Relaxed structures: Cmcm La3TaO7(001) on Pnma CaSnO3(001)

2 cells of La3TaO7(001) on 2 of CaSnO3(001), with [010] along [010]; the film is strained by +4.7% and +1.8% in the plane and −1.4% along its normal. The learned potential PET-MAD placed the film on the substrate, for up to three pairs of terminations. DFT then relaxed up to 6 Å on each side of the interface, with the rest of the substrate held and the rest of the film rigid, and the same atoms of each slab alone.

The interface (28 Ca, 30 La, 154 O, 28 Sn and 10 Ta atoms), relaxed in r2SCAN+rVV10:
250
Lattice="0 7.8854 0 -11.3655 0 0 0 0 50.4" pbc="T T F"
O -9.509 0.077 6.767
O -3.827 0.077 6.767
O -9.509 3.865 6.767
O -3.826 3.865 6.767
O -6.019 5.914 6.981
O -0.336 5.914 6.981
Ca -8.397 5.916 7.247
Ca -2.715 5.916 7.247
Ca -8.431 1.973 7.517
Ca -2.748 1.973 7.517
Sn -11.22 4.022 7.711
Sn -5.537 4.022 7.711
Sn -11.22 7.806 7.709
Sn -5.537 7.806 7.709
O -6.051 1.972 7.777
O -0.369 1.972 7.777
O -7.366 4.301 8.695
O -1.683 4.301 8.695
O -7.364 7.527 8.694
O -1.681 7.527 8.694
O -10.357 4.285 9.506
O -4.674 4.285 9.506
O -10.356 7.541 9.505
O -4.673 7.541 9.505
O -8.798 1.97 9.788
O -3.115 1.97 9.788
Sn -8.537 3.944 10.381
Sn -2.855 3.944 10.381
Ca -6.029 5.914 10.394
Ca -0.346 5.914 10.394
Sn -8.537 7.883 10.38
Sn -2.854 7.883 10.38
Ca -11.1 1.972 10.476
Ca -5.417 1.972 10.476
O -8.314 5.915 10.954
O -2.631 5.915 10.954
O -6.861 0.44 11.507
O -1.178 0.44 11.507
O -6.862 3.503 11.508
O -1.179 3.503 11.508
O -9.665 0.425 12.075
O -3.982 0.425 12.075
O -9.665 3.517 12.075
O -3.982 3.517 12.075
O -11.148 5.914 12.592
O -5.465 5.914 12.592
Ca -8.218 1.971 13.084
Ca -2.535 1.971 13.084
Sn -5.683 0 13.161
Sn 0 0 13.161
Sn -5.683 3.943 13.161
Sn 0 3.943 13.161
Ca -8.83 5.914 13.239
Ca -3.147 5.914 13.239
O -5.9 1.971 13.731
O -0.218 1.971 13.731
O -7.383 4.368 14.248
O -1.7 4.368 14.248
O -7.383 7.46 14.248
O -1.7 7.46 14.248
O -10.224 4.368 14.83
O -4.542 4.368 14.83
O -10.224 7.46 14.83
O -4.542 7.46 14.83
O -8.742 1.971 15.347
O -3.059 1.971 15.347
Ca -5.989 5.914 15.839
Ca -0.306 5.914 15.839
Sn -8.524 0 15.916
Sn -2.841 0 15.916
Sn -8.524 3.943 15.916
Sn -2.841 3.943 15.916
Ca -11.059 1.971 15.994
Ca -5.377 1.971 15.994
O -8.307 5.914 16.486
O -2.624 5.914 16.486
O -6.824 0.425 17.003
O -1.141 0.425 17.003
O -6.824 3.517 17.003
O -1.141 3.517 17.003
O -9.665 0.425 17.585
O -3.982 0.425 17.585
O -9.665 3.517 17.585
O -3.982 3.517 17.585
O -11.148 5.914 18.102
O -5.465 5.914 18.102
Ca -8.218 1.971 18.594
Ca -2.535 1.971 18.594
Sn -5.683 0 18.671
Sn 0 0 18.671
Sn -5.683 3.943 18.671
Sn 0 3.943 18.671
Ca -8.83 5.914 18.749
Ca -3.147 5.914 18.749
O -5.9 1.971 19.241
O -0.218 1.971 19.241
O -7.383 4.368 19.758
O -1.7 4.368 19.758
O -7.383 7.46 19.758
O -1.7 7.46 19.758
O -10.205 4.344 20.338
O -4.514 4.402 20.32
O -4.51 7.418 20.306
O -10.212 7.494 20.357
O -8.671 1.96 20.881
O -3.093 1.98 20.878
Ca -0.326 5.929 21.218
Sn -8.469 3.948 21.45
Sn -2.87 3.972 21.447
Ca -5.979 5.894 21.375
Sn -2.857 7.878 21.406
Ca -10.989 1.996 21.46
Ca -5.401 1.963 21.482
Sn -8.501 7.879 21.477
O -8.286 5.914 22.042
O -2.621 5.926 22.062
O -6.653 0.19 22.334
O -1.111 0.47 22.402
O -6.666 3.668 22.385
O -1.159 3.468 22.471
O -4.008 0.392 23.109
O -4.031 3.435 23.124
O -9.626 3.51 23.05
O -9.556 0.447 23.228
O -11.053 5.972 23.378
Ca -2.494 1.961 23.892
Sn -11.318 4.043 24.022
O -5.217 5.854 24.079
Sn -5.785 7.84 24.119
Sn -0.008 7.859 24.075
Sn -5.732 3.831 24.206
Ca -8.858 5.983 24.387
Ca -2.98 6.288 24.419
O -6.29 1.877 24.642
O -11.306 2.065 24.657
Ca -8.632 2.243 24.704
O -1.771 0.179 25.081
O -7.433 4.389 25.142
O -1.516 4.704 25.099
O -7.364 7.441 25.346
O -10.257 4.473 25.79
O -4.737 0.188 25.977
O -10.754 7.181 26.002
O -4.987 3.429 26.207
Ta -0.491 5.428 26.735
La -6.199 5.773 26.717
Ta -6.04 1.56 26.753
La -0.594 1.427 26.868
O -7.852 2.079 26.969
O -2.15 6.19 27.204
O -0.865 3.733 27.512
O -6.407 0.039 27.947
O -5.098 2.041 28.384
La -9.215 3.8 28.358
La -3.237 3.791 28.391
O -10.916 5.785 28.423
La -3.567 7.729 28.428
O -10.317 1.665 28.486
O -7.75 5.58 28.476
La -8.746 7.789 28.474
O -2.126 1.629 28.58
O -4.669 5.63 28.57
O -7.518 2.913 30.001
O -1.685 7.162 30.143
Ta -5.98 1.796 30.338
Ta -0.29 5.705 30.34
O -10.32 7.345 30.326
La -0.373 1.478 30.419
O -4.682 3.319 30.393
O -1.705 4.394 30.368
La -6.064 5.896 30.427
O -7.372 0.257 30.557
O -4.675 0.26 30.564
O -10.249 4.331 30.59
O -10.201 1.575 32.284
O -1.832 1.568 32.28
O -6.029 2.235 32.283
La -8.63 3.398 32.281
La -3.408 3.395 32.282
O -7.515 5.511 32.28
O -4.518 5.517 32.284
O -0.346 6.178 32.283
La -9.091 7.338 32.282
La -2.947 7.341 32.281
O -7.406 0.3 33.949
O -4.615 0.332 33.944
O -1.723 4.242 33.949
O -10.298 4.275 33.944
Ta -6.019 1.746 34.194
La -0.338 1.749 34.191
La -6.021 5.691 34.191
Ta -0.337 5.688 34.194
O -7.423 3.161 34.441
O -4.636 3.194 34.436
O -10.319 7.137 34.436
O -1.74 7.104 34.441
La -8.636 0.101 36.102
La -3.407 0.098 36.103
O -6.016 1.259 36.103
O -10.207 1.926 36.104
O -1.835 1.92 36.102
La -9.09 4.04 36.103
La -2.953 4.043 36.102
O -0.333 5.202 36.103
O -7.518 5.863 36.102
O -4.524 5.869 36.104
O -7.424 3.161 37.763
O -4.635 3.194 37.77
O -10.317 7.136 37.77
O -1.741 7.104 37.763
Ta -6.02 1.747 38.014
La -0.336 1.75 38.011
La -6.019 5.693 38.011
Ta -0.338 5.689 38.014
O -7.406 0.301 38.255
O -4.617 0.332 38.261
O -1.723 4.244 38.255
O -10.3 4.274 38.261
O -10.213 1.54 39.901
O -1.828 1.537 39.899
O -6.028 2.304 39.908
La -8.629 3.346 39.876
La -3.409 3.346 39.873
O -7.511 5.48 39.899
O -4.531 5.483 39.901
O -0.345 6.247 39.908
La -9.092 7.289 39.873
La -2.946 7.288 39.876
O -7.517 0.545 41.472
O -4.522 0.549 41.47
O -10.205 4.492 41.47
O -1.834 4.488 41.472
La -0.338 1.435 41.905
Ta -6.019 1.827 41.862
La -6.021 5.378 41.905
Ta -0.337 5.769 41.862
O -7.394 3.295 42.115
O -4.648 3.298 42.111
O -10.331 7.241 42.111
O -1.711 7.238 42.115
La -8.413 0.175 43.529
La -3.63 0.174 43.528
O -9.915 1.936 43.479
O -2.127 1.938 43.488
La -9.312 4.116 43.528
La -2.731 4.117 43.529
O -7.81 5.881 43.488
O -4.232 5.878 43.479
O -6.016 1.142 43.661
O -0.333 5.085 43.661

The strained slab of Cmcm La3TaO7(001) alone (30 La, 70 O and 10 Ta atoms), relaxed in r2SCAN+rVV10:
110
Lattice="0 7.8854 0 -11.3655 0 0 0 0 32" pbc="T T F"
O -6.213 3.175 7.129
O -10.15 4.523 7.505
O -4.773 7.81 7.459
O -7.292 0.199 7.631
O -1.652 4.428 7.61
La -6.06 5.903 7.686
O -1.496 7.258 7.804
La -0.193 1.328 7.88
Ta -5.878 1.537 7.914
Ta -0.237 5.647 7.915
O -10.331 7.28 8.076
O -4.217 2.018 8.819
O -4.539 5.652 9.426
La -3.231 7.786 9.369
La -2.96 3.788 9.55
O -7.456 5.77 9.545
La -8.611 0.028 9.624
O -1.571 1.733 9.639
O -10.093 1.925 9.609
O -6.688 1.674 9.663
La -9.104 4.037 9.683
O -0.156 5.155 9.707
O -1.836 6.845 11.31
O -10.251 6.939 11.338
O -4.683 3.303 11.396
O -7.408 3.445 11.424
La -5.978 5.389 11.507
O -4.682 0.433 11.556
Ta -6.055 1.77 11.561
La -0.281 2.003 11.62
Ta -0.34 5.66 11.627
O -10.326 4.129 11.82
O -1.671 4.081 11.754
O -7.532 0.537 11.9
O -10.186 1.585 13.487
O -1.817 1.578 13.484
O -6.014 2.245 13.487
La -8.615 3.408 13.485
La -3.393 3.405 13.485
O -7.5 5.521 13.484
O -4.503 5.527 13.487
O -0.331 6.188 13.487
La -9.076 7.348 13.485
La -2.932 7.351 13.485
O -4.6 0.343 15.148
O -10.283 4.285 15.148
O -7.391 0.31 15.152
O -1.708 4.253 15.152
Ta -6.004 1.756 15.397
La -0.323 1.759 15.394
La -6.005 5.702 15.394
Ta -0.322 5.698 15.397
O -7.408 3.171 15.644
O -4.621 3.204 15.639
O -10.303 7.147 15.639
O -1.726 7.114 15.644
La -8.621 0.111 17.305
La -3.392 0.108 17.306
O -6.001 1.269 17.307
O -10.192 1.936 17.307
O -1.82 1.93 17.305
La -9.075 4.051 17.306
La -2.938 4.053 17.305
O -0.318 5.212 17.307
O -7.503 5.873 17.305
O -4.509 5.879 17.307
O -7.409 3.171 18.966
O -4.62 3.204 18.973
O -10.302 7.146 18.973
O -1.726 7.114 18.966
Ta -6.005 1.757 19.217
La -0.321 1.76 19.214
La -6.004 5.703 19.214
Ta -0.323 5.7 19.217
O -7.391 0.311 19.459
O -4.602 0.342 19.464
O -10.285 4.284 19.464
O -1.708 4.254 19.459
O -1.813 1.548 21.102
O -10.198 1.55 21.104
O -6.013 2.315 21.112
La -8.614 3.356 21.079
La -3.394 3.356 21.076
O -7.496 5.49 21.102
O -4.516 5.493 21.104
O -0.33 6.257 21.112
La -9.077 7.299 21.076
La -2.931 7.298 21.079
O -7.502 0.555 22.675
O -4.507 0.559 22.673
O -10.19 4.502 22.673
O -1.819 4.498 22.675
La -0.323 1.446 23.108
Ta -6.004 1.837 23.066
La -6.006 5.388 23.108
Ta -0.322 5.779 23.066
O -7.379 3.305 23.318
O -4.633 3.308 23.314
O -1.696 7.248 23.318
O -10.316 7.251 23.314
La -8.398 0.185 24.733
La -3.615 0.184 24.732
O -9.9 1.946 24.683
O -2.112 1.948 24.692
La -9.297 4.127 24.732
La -2.716 4.128 24.733
O -7.795 5.891 24.692
O -4.217 5.888 24.683
O -6.001 1.152 24.864
O -0.318 5.095 24.864

The interface (28 Ca, 30 La, 154 O, 28 Sn and 10 Ta atoms), relaxed in r2SCAN+rVV10:
250
Lattice="0 7.8854 0 -11.3655 0 0 0 0 51.2" pbc="T T F"
O -9.509 0.077 6.704
O -3.827 0.077 6.704
O -9.509 3.865 6.705
O -3.826 3.865 6.705
O -6.019 5.914 6.919
O -0.336 5.914 6.919
Ca -8.397 5.916 7.184
Ca -2.715 5.916 7.184
Ca -8.431 1.973 7.454
Ca -2.748 1.973 7.454
Sn -11.22 4.022 7.648
Sn -5.537 4.022 7.648
Sn -11.22 7.806 7.646
Sn -5.537 7.806 7.646
O -6.051 1.972 7.715
O -0.369 1.972 7.715
O -7.366 4.301 8.632
O -1.683 4.301 8.632
O -7.364 7.527 8.632
O -1.681 7.527 8.632
O -10.357 4.285 9.444
O -4.674 4.285 9.444
O -10.356 7.541 9.443
O -4.673 7.541 9.443
O -8.798 1.97 9.725
O -3.115 1.97 9.725
Sn -8.537 3.944 10.318
Sn -2.855 3.944 10.318
Ca -6.029 5.914 10.331
Ca -0.346 5.914 10.331
Sn -8.537 7.883 10.318
Sn -2.854 7.883 10.318
Ca -11.1 1.972 10.413
Ca -5.417 1.972 10.413
O -8.314 5.915 10.892
O -2.631 5.915 10.892
O -6.861 0.44 11.444
O -1.178 0.44 11.444
O -6.862 3.503 11.445
O -1.179 3.503 11.445
O -9.665 0.425 12.012
O -3.982 0.425 12.012
O -9.665 3.517 12.012
O -3.982 3.517 12.012
O -11.148 5.914 12.529
O -5.465 5.914 12.529
Ca -8.218 1.971 13.021
Ca -2.535 1.971 13.021
Sn -5.683 0 13.099
Sn 0 0 13.099
Sn -5.683 3.943 13.099
Sn 0 3.943 13.099
Ca -8.83 5.914 13.176
Ca -3.147 5.914 13.176
O -5.9 1.971 13.668
O -0.218 1.971 13.668
O -7.383 4.368 14.185
O -1.7 4.368 14.185
O -7.383 7.46 14.185
O -1.7 7.46 14.185
O -10.224 4.368 14.767
O -4.542 4.368 14.767
O -10.224 7.46 14.767
O -4.542 7.46 14.767
O -8.742 1.971 15.284
O -3.059 1.971 15.284
Ca -5.989 5.914 15.776
Ca -0.306 5.914 15.776
Sn -8.524 0 15.854
Sn -2.841 0 15.854
Ca -11.059 1.971 15.931
Ca -5.377 1.971 15.931
Sn -8.524 3.943 15.854
Sn -2.841 3.943 15.854
O -8.307 5.914 16.424
O -2.624 5.914 16.424
O -6.824 0.425 16.94
O -1.141 0.425 16.94
O -6.824 3.517 16.94
O -1.141 3.517 16.94
O -9.665 0.425 17.522
O -3.982 0.425 17.522
O -9.665 3.517 17.522
O -3.982 3.517 17.522
O -11.148 5.914 18.039
O -5.465 5.914 18.039
Ca -8.218 1.971 18.531
Ca -2.535 1.971 18.531
Sn -5.683 0 18.609
Sn 0 0 18.609
Sn -5.683 3.943 18.609
Sn 0 3.943 18.609
Ca -8.83 5.914 18.686
Ca -3.147 5.914 18.686
O -5.9 1.971 19.178
O -0.218 1.971 19.178
O -7.383 4.368 19.695
O -1.7 4.368 19.695
O -7.383 7.46 19.695
O -1.7 7.46 19.695
O -10.193 4.354 20.284
O -4.49 4.385 20.269
O -10.179 7.449 20.27
O -4.496 7.468 20.279
O -8.731 1.966 20.822
O -3.038 1.974 20.823
Ca -5.988 5.922 21.227
Ca -5.303 1.932 21.342
Ca -10.984 2 21.326
Ca -0.269 5.912 21.28
Sn -2.809 0 21.408
Sn -8.505 3.945 21.421
Sn -2.819 3.956 21.404
Sn -8.506 7.881 21.413
O -8.27 5.908 22.018
O -2.541 5.923 22.041
O -6.663 0.315 22.213
O -0.942 0.337 22.169
O -6.656 3.564 22.17
O -0.992 3.584 22.24
O -3.924 0.404 23.142
O -9.616 3.532 23.137
O -3.907 3.546 23.121
O -9.559 0.326 23.178
O -5.262 5.913 23.617
Sn -0.074 0.092 23.924
Sn -5.758 3.922 23.881
O -11.056 5.909 23.887
Sn -5.774 0.003 23.95
Sn -0.088 3.833 23.978
Ca -2.964 6.023 24.422
Ca -8.746 6.086 24.461
O -5.561 2.004 24.705
Ca -3.07 2.041 24.741
O -11.125 1.945 24.77
O -7.371 4.311 24.915
Ca -8.51 2.132 24.955
O -1.716 7.88 24.993
O -1.686 4.126 25.11
O -7.346 7.802 25.125
O -5.079 6.513 26.825
O -9.341 5.876 26.946
O -3.408 1.9 27
O -7.669 2.497 27.056
La -6.005 0.814 27.185
La -6.779 4.804 27.224
La -0.435 4.916 27.242
La -0.967 0.976 27.253
O -10.928 2.828 27.536
O -1.77 6.726 27.631
O -10.471 0.136 28.62
O -5.03 3.865 28.592
O -7.691 7.725 28.624
O -2.279 4.069 28.651
La -9.186 2.225 28.924
Ta -3.534 2.477 28.879
La -3.589 6.132 28.869
Ta -9.247 6.423 28.853
O -4.869 1.048 29.217
O -7.951 4.932 29.195
O -1.964 1.423 29.345
O -10.807 5.364 29.344
La -0.452 0.049 30.826
O -3.633 3.003 30.823
La -0.967 4.006 30.834
O -5.093 6.151 30.824
O -9.162 6.937 30.814
La -6.629 0.076 30.89
O -10.716 2.236 30.884
O -7.685 2.218 30.859
La -6.148 4.021 30.886
O -2.086 6.188 30.874
O -4.938 0.989 32.486
O -2.148 1.021 32.481
O -10.621 4.931 32.486
O -7.83 4.964 32.481
La -9.236 2.438 32.728
Ta -3.551 2.434 32.731
Ta -9.234 6.377 32.731
La -3.553 6.38 32.728
O -4.955 3.85 32.978
O -2.168 3.883 32.973
O -10.638 7.793 32.978
O -7.851 7.825 32.973
La -6.168 0.789 34.639
La -0.939 0.786 34.64
O -3.548 1.948 34.641
O -10.733 2.609 34.639
O -7.739 2.615 34.641
La -6.622 4.729 34.64
La -0.485 4.732 34.639
O -9.231 5.89 34.641
O -5.05 6.552 34.639
O -2.056 6.558 34.641
O -4.956 3.85 36.3
O -2.167 3.882 36.306
O -10.639 7.792 36.3
O -7.85 7.825 36.306
La -9.234 2.439 36.548
La -3.551 6.382 36.548
Ta -3.553 2.436 36.55
Ta -9.236 6.378 36.55
O -4.938 0.99 36.792
O -2.149 1.02 36.798
O -10.621 4.932 36.792
O -7.832 4.963 36.798
La -6.623 0.141 38.459
La -0.48 0.144 38.459
O -10.73 2.257 38.458
O -7.733 2.263 38.461
O -3.561 2.924 38.461
La -6.163 4.087 38.459
La -0.94 4.084 38.459
O -5.047 6.199 38.458
O -2.05 6.206 38.461
O -9.244 6.867 38.461
O -4.92 0.851 40.109
O -2.192 0.873 40.115
O -10.603 4.793 40.109
O -7.874 4.815 40.115
Ta -3.557 2.416 40.328
La -9.229 2.755 40.325
Ta -9.24 6.359 40.328
La -3.546 6.698 40.325
O -2.114 3.675 40.635
O -7.797 7.617 40.635
O -5.041 3.623 40.652
O -10.723 7.565 40.652
O -3.544 1.822 42.232
O -9.226 5.765 42.232
O -10.689 2.523 42.338
O -7.771 2.536 42.344
O -5.006 6.466 42.338
O -2.089 6.479 42.344
La -6.199 0.674 42.413
La -0.517 4.616 42.413
La -0.913 0.678 42.464
La -6.596 4.62 42.464
O -10.519 0.092 43.947
O -7.96 0.064 43.894
O -4.836 4.034 43.947
O -2.277 4.006 43.894
La -9.22 2 44.049
Ta -3.569 2.403 44
La -3.537 5.943 44.049
Ta -9.252 6.346 44
O -5.022 1.281 44.411
O -10.705 5.224 44.411
O -2.175 1.232 44.461
O -7.858 5.175 44.461

The strained slab of Cmcm La3TaO7(001) alone (30 La, 70 O and 10 Ta atoms), relaxed in r2SCAN+rVV10:
110
Lattice="0 7.8854 0 -11.3655 0 0 0 0 30.72" pbc="T T F"
O -3.588 1.791 6.682
O -9.27 5.733 6.682
La -5.967 0.882 6.828
La -1.209 0.879 6.825
O -11.046 2.62 6.817
O -7.496 2.621 6.819
La -6.892 4.823 6.825
La -0.283 4.823 6.827
O -5.363 6.564 6.819
O -1.812 6.562 6.818
O -10.646 0.024 8.204
O -7.896 0.026 8.209
O -4.962 3.968 8.204
O -2.212 3.967 8.209
La -9.271 2.107 8.412
La -3.587 6.049 8.412
Ta -3.587 2.503 8.476
Ta -9.27 6.446 8.475
O -5.082 1.242 8.893
O -2.094 1.241 8.891
O -10.762 5.181 8.892
O -7.775 5.186 8.891
La -0.5 0.068 10.446
O -10.763 2.217 10.412
O -7.775 2.221 10.413
O -3.591 3 10.423
La -6.183 4.01 10.445
O -5.08 6.16 10.412
O -2.091 6.163 10.413
O -9.275 6.943 10.422
La -6.673 0.067 10.45
La -0.99 4.01 10.451
O -4.973 0.983 12.075
O -2.183 1.016 12.07
O -10.656 4.926 12.075
O -7.865 4.958 12.07
La -9.271 2.432 12.316
Ta -3.587 2.429 12.319
Ta -9.269 6.372 12.319
La -3.588 6.375 12.316
O -4.991 3.844 12.566
O -2.203 3.877 12.562
O -10.673 7.787 12.566
O -7.886 7.82 12.562
La -6.203 0.784 14.228
La -0.974 0.781 14.229
O -3.583 1.942 14.229
O -10.768 2.603 14.227
O -7.774 2.609 14.229
La -6.657 4.724 14.229
La -0.52 4.726 14.228
O -9.266 5.885 14.229
O -5.085 6.546 14.227
O -2.091 6.552 14.229
O -4.991 3.844 15.889
O -2.202 3.877 15.895
O -10.674 7.787 15.889
O -7.885 7.82 15.895
La -9.269 2.434 16.137
Ta -3.588 2.43 16.139
Ta -9.271 6.373 16.139
La -3.587 6.376 16.137
O -4.973 0.984 16.381
O -2.184 1.015 16.386
O -10.656 4.927 16.381
O -7.867 4.957 16.386
La -6.658 0.135 18.047
La -0.515 0.139 18.047
O -10.765 2.251 18.046
O -7.768 2.258 18.05
O -3.596 2.919 18.049
La -6.198 4.081 18.047
La -0.975 4.078 18.047
O -5.082 6.194 18.046
O -2.086 6.2 18.05
O -9.279 6.861 18.049
O -4.955 0.845 19.698
O -2.227 0.867 19.704
O -10.638 4.788 19.698
O -7.909 4.81 19.704
Ta -3.592 2.411 19.916
La -9.264 2.75 19.914
Ta -9.275 6.353 19.916
La -3.581 6.692 19.914
O -5.076 3.617 20.241
O -2.149 3.669 20.223
O -10.758 7.56 20.241
O -7.832 7.612 20.223
O -3.579 1.817 21.82
O -9.262 5.76 21.82
O -10.724 2.517 21.927
O -7.806 2.53 21.933
O -5.042 6.46 21.927
O -2.124 6.473 21.933
La -6.234 0.668 22.002
La -0.552 4.611 22.002
La -0.949 0.672 22.052
La -6.631 4.615 22.052
O -10.554 0.086 23.536
O -7.995 0.058 23.482
O -4.872 4.029 23.536
O -2.313 4.001 23.482
La -9.255 1.994 23.637
Ta -3.605 2.398 23.589
La -3.572 5.937 23.637
Ta -9.287 6.34 23.589
O -2.21 1.226 24.05
O -5.057 1.276 23.999
O -10.74 5.218 23.999
O -7.893 5.169 24.05
